Relaxed crystal structures

Ca2Mg(PO4)2·2H2O (P-1), relaxed in r2SCAN+rVV10:
{"group": "P-1", "cell": {"a": 5.412, "b": 5.697, "c": 6.737, "alpha": 107.35, "beta": 97.3, "gamma": 108.6}, "sites": [["Ca", "2i", 0.3475, 0.6972, 0.2386], ["Mg", "1a", 0, 0, 0], ["H", "2i", 0.0808, 0.1707, 0.6819], ["H", "2i", 0.1457, 0.1235, 0.3976], ["P", "2i", 0.3348, 0.6668, 0.7549], ["O", "2i", 0.0684, 0.9487, 0.2781], ["O", "2i", 0.1037, 0.665, 0.8709], ["O", "2i", 0.2799, 0.378, 0.6116], ["O", "2i", 0.3644, 0.8452, 0.6236], ["O", "2i", 0.4043, 0.2536, 0.0704]]}

CaMgSiO4·H2O (Cc), relaxed in r2SCAN+rVV10:
{"group": "Cc", "cell": {"a": 5.087, "b": 15.797, "c": 5.401, "beta": 102.51}, "sites": [["Ca", "4a", 0.108, 0.4269, 0.38], ["Mg", "4a", -0.0425, 0.2513, 0.015], ["Si", "4a", 0.4424, 0.3629, 1.0004], ["O", "4a", 0.3145, 0.2957, 0.1788], ["O", "4a", 0.7705, 0.3557, 0.0645], ["O", "4a", 0.3248, 0.3379, 0.7054], ["O", "4a", 0.3521, 0.4567, 0.0709], ["O", "4a", 0.8147, 0.4581, 0.6648], ["H", "4a", 0.8093, 0.4182, 0.8049], ["H", "4a", 0.6345, 0.4874, 0.6268]]}

CaSi2O2(OH)6 (P1), relaxed in r2SCAN+rVV10:
{"group": "P1", "cell": {"a": 5.944, "b": 6.108, "c": 6.093, "alpha": 110.17, "beta": 107.98, "gamma": 116.2}, "sites": [["Ca", "1a", 0.25, 0.75, 0.5], ["Si", "1a", 0.0404, 0.0015, 0.0531], ["Si", "1a", 0.7941, 0.241, 0.5116], ["O", "1a", 0.2674, 0.3445, 0.3306], ["O", "1a", 0.2002, 0.9946, 0.874], ["O", "1a", 0.7386, 0.9675, 0.8865], ["O", "1a", -0.0186, 0.7711, 0.1395], ["O", "1a", 0.1534, 0.4478, 0.7411], ["O", "1a", 0.7595, 0.3284, 0.2905], ["O", "1a", 0.6212, 0.8812, 0.3473], ["O", "1a", 0.616, 0.2783, 0.6646], ["H", "1a", 0.4041, 0.3656, 0.4906], ["H", "1a", 0.7387, 0.1059, 0.0379], ["H", "1a", 0.2435, 0.5599, 0.9405], ["H", "1a", 0.7216, 0.8067, 0.2877], ["H", "1a", 0.4208, 0.1429, 1.0257], ["H", "1a", 0.7522, 0.4651, 0.8654]]}

CaCdSi2O4(OH)4 (P1), relaxed in r2SCAN+rVV10:
{"group": "P1", "cell": {"a": 5.853, "b": 5.825, "c": 5.786, "alpha": 106.1, "beta": 106.42, "gamma": 115.2}, "sites": [["Ca", "1a", 0.6123, 0.3877, 0], ["Cd", "1a", 0.393, 0.6073, 0.4975], ["Si", "1a", 0.1239, 0.8829, 0.0086], ["Si", "1a", 0.882, 0.1256, 0.5087], ["O", "1a", 0.1588, 0.7983, 0.2646], ["O", "1a", 0.8053, 0.1656, 0.7675], ["O", "1a", 0.8009, 0.6613, 0.7742], ["O", "1a", 0.6597, 0.8007, 0.2753], ["O", "1a", 0.3447, 0.8427, 0.8968], ["O", "1a", 0.8342, 0.343, 0.396], ["O", "1a", 0.2229, 0.2117, 0.114], ["O", "1a", 0.2104, 0.2256, 0.6126], ["H", "1a", 0.1854, 0.9613, 0.4185], ["H", "1a", 0.9666, 0.1879, 0.9204], ["H", "1a", 0.4765, 0.8232, 0.0377], ["H", "1a", 0.8222, 0.479, 0.5404]]}

CaCdSi2O4(OH)4 (P1), relaxed in PBEsol:
{"group": "P1", "cell": {"a": 5.854, "b": 5.824, "c": 5.794, "alpha": 106.22, "beta": 106.53, "gamma": 115.15}, "sites": [["Ca", "1a", 0.6123, 0.3877, 0], ["Cd", "1a", 0.3879, 0.6127, 0.4977], ["Si", "1a", 0.1221, 0.8835, 0.0072], ["Si", "1a", 0.8773, 0.1286, 0.5068], ["O", "1a", 0.1534, 0.8027, 0.265], ["O", "1a", 0.8039, 0.1656, 0.7673], ["O", "1a", 0.7964, 0.6575, 0.7677], ["O", "1a", 0.6508, 0.8012, 0.2678], ["O", "1a", 0.3467, 0.847, 0.8998], ["O", "1a", 0.8332, 0.3497, 0.398], ["O", "1a", 0.2162, 0.214, 0.1086], ["O", "1a", 0.207, 0.2227, 0.6073], ["H", "1a", 0.1819, 0.9762, 0.4219], ["H", "1a", 0.9751, 0.1897, 0.9235], ["H", "1a", 0.4794, 0.8245, 0.0479], ["H", "1a", 0.8183, 0.4867, 0.5493]]}

CaMgSi2O4(OH)4 (P1), relaxed in r2SCAN+rVV10:
{"group": "P1", "cell": {"a": 5.864, "b": 5.758, "c": 5.739, "alpha": 105.1, "beta": 106.77, "gamma": 116.28}, "sites": [["Ca", "1a", 0.6123, 0.3877, 0], ["Mg", "1a", 0.4228, 0.5719, 0.4857], ["Si", "1a", 0.1227, 0.8834, 0.0129], ["Si", "1a", 0.8855, 0.1306, 0.5188], ["O", "1a", 0.1527, 0.7853, 0.2639], ["O", "1a", 0.8216, 0.1877, 0.7849], ["O", "1a", 0.7946, 0.6736, 0.7765], ["O", "1a", 0.6575, 0.7925, 0.3036], ["O", "1a", 0.3355, 0.8389, 0.8934], ["O", "1a", 0.8192, 0.3331, 0.3893], ["O", "1a", 0.2372, 0.221, 0.131], ["O", "1a", 0.2186, 0.2484, 0.6112], ["H", "1a", 0.183, 0.9442, 0.4188], ["H", "1a", 0.9788, 0.2078, 0.9382], ["H", "1a", 0.4643, 0.8168, 0.03], ["H", "1a", 0.8252, 0.4801, 0.5339]]}

CaCdSi2O4(OH)4 (P1), relaxed in r2SCAN:
{"group": "P1", "cell": {"a": 5.888, "b": 5.855, "c": 5.819, "alpha": 106.04, "beta": 106.43, "gamma": 115.31}, "sites": [["Ca", "1a", 0.6123, 0.3877, 0], ["Cd", "1a", 0.3964, 0.6041, 0.4968], ["Si", "1a", 0.1247, 0.8824, 0.0094], ["Si", "1a", 0.8832, 0.1252, 0.5097], ["O", "1a", 0.1594, 0.7984, 0.2644], ["O", "1a", 0.8075, 0.1653, 0.7677], ["O", "1a", 0.803, 0.661, 0.7768], ["O", "1a", 0.6616, 0.8008, 0.2789], ["O", "1a", 0.3444, 0.8421, 0.8986], ["O", "1a", 0.8336, 0.3407, 0.3969], ["O", "1a", 0.2246, 0.2099, 0.1131], ["O", "1a", 0.2107, 0.2273, 0.6123], ["H", "1a", 0.1854, 0.959, 0.4166], ["H", "1a", 0.9668, 0.1866, 0.9188], ["H", "1a", 0.4752, 0.8233, 0.0377], ["H", "1a", 0.8239, 0.4764, 0.5405]]}
